Relaxed structures: R-3m Y2C(0001) on Fm-3m PbF2(111)

4 cells of Y2C(0001) on 3 of PbF2(111), with [11-20] along [1-21]; the film is strained by +0.0% and +0.0% in the plane and +0.2% along its normal. The learned potential PET-MAD placed the film on the substrate, for up to three pairs of terminations. DFT then relaxed up to 6 Å on each side of the interface, with the rest of the substrate held and the rest of the film rigid, and the same atoms of each slab alone.

The interface (8 C, 36 F, 18 Pb and 16 Y atoms), relaxed in r2SCAN+rVV10:
78
Lattice="0 7.2183 0 -6.2512 -3.6092 0 0 0 44.8" pbc="T T F"
F -4.169 0.006 7.293
F -0.001 0.006 7.293
F -2.085 3.616 7.293
Pb -4.174 -2.401 7.956
Pb -2.09 1.208 7.956
Pb -0.007 4.817 7.956
F -2.085 -1.197 8.882
F -4.168 2.412 8.882
F -0.001 2.412 8.882
F -4.166 -2.403 10.417
F -6.25 1.206 10.417
F -2.082 1.206 10.417
Pb -2.087 -1.2 11.343
Pb -4.171 2.409 11.343
Pb -0.003 2.409 11.343
F -4.168 0 12.213
F 0 0 12.213
F -2.084 3.609 12.213
F -2.084 -1.203 13.914
F -4.168 2.406 13.914
F 0 2.406 13.914
Pb -4.168 0 14.765
Pb 0 0 14.765
Pb -2.084 3.609 14.765
F -4.168 -2.406 15.616
F -2.084 1.203 15.616
F 0 4.812 15.616
F -4.168 0 17.317
F 0 0 17.317
F -2.084 3.609 17.317
Pb -4.168 -2.406 18.168
Pb -2.084 1.203 18.168
Pb 0 4.812 18.168
F -2.084 -1.203 19.018
F -4.168 2.406 19.018
F 0 2.406 19.018
F -4.168 -2.406 20.72
F -2.084 1.203 20.72
F 0 4.812 20.72
Pb -2.086 5.955 21.532
Pb -0.07 2.429 21.576
Pb -4.088 2.452 21.599
F -2.056 3.639 22.025
F -4.222 -0.01 22.441
F -6.224 3.522 22.555
F -3.489 2.307 24.047
F -2.251 -1.237 24.084
Pb -4.085 0.193 24.775
Pb -0.242 6.832 24.875
Pb -1.199 2.494 25.379
F -5.212 -1.681 26.276
F -0.997 5.69 27.447
F -4.09 0.345 27.5
F -4.064 3.697 27.524
Y -5.1 -1.588 28.481
Y -2.051 3.881 28.545
Y -2.052 0.22 28.568
Y -5.171 2.045 28.591
C -6.208 -3.366 29.922
C -3.066 -1.561 29.905
C -6.21 0.232 29.922
C -3.067 2.039 29.984
Y -0.983 2.046 31.218
Y -4.124 0.236 31.268
Y -4.117 3.849 31.272
Y -0.983 5.65 31.267
Y -6.185 -3.367 34.626
Y -3.059 -1.562 34.626
Y -6.185 0.242 34.626
Y -3.059 2.047 34.626
C -4.105 0.243 36.012
C -0.98 2.047 36.012
C -4.105 3.852 36.012
C -0.98 5.656 36.012
Y -5.145 -1.564 37.303
Y -2.019 0.241 37.303
Y -5.145 2.046 37.303
Y -2.019 3.85 37.303

The strained slab of R-3m Y2C(0001) alone (8 C and 16 Y atoms), relaxed in r2SCAN+rVV10:
24
Lattice="0 7.2183 0 -6.2512 -3.6092 0 0 0 22.4" pbc="T T F"
Y -5.139 -1.641 6.916
Y -2.013 0.164 6.916
Y -5.139 1.969 6.916
Y -2.013 3.773 6.916
C -6.178 -3.441 8.127
C -3.053 -1.636 8.127
C -6.178 0.168 8.127
C -3.053 1.973 8.127
Y -4.095 0.167 9.586
Y -0.969 1.971 9.586
Y -4.095 3.776 9.586
Y -0.969 5.58 9.586
Y -6.169 -3.448 12.888
Y -3.043 -1.643 12.888
Y -6.169 0.161 12.888
Y -3.043 1.966 12.888
C -4.09 0.162 14.274
C -0.964 1.966 14.274
C -4.09 3.771 14.274
C -0.964 5.576 14.274
Y -5.129 -1.644 15.566
Y -2.004 0.16 15.566
Y -5.129 1.965 15.566
Y -2.004 3.769 15.566
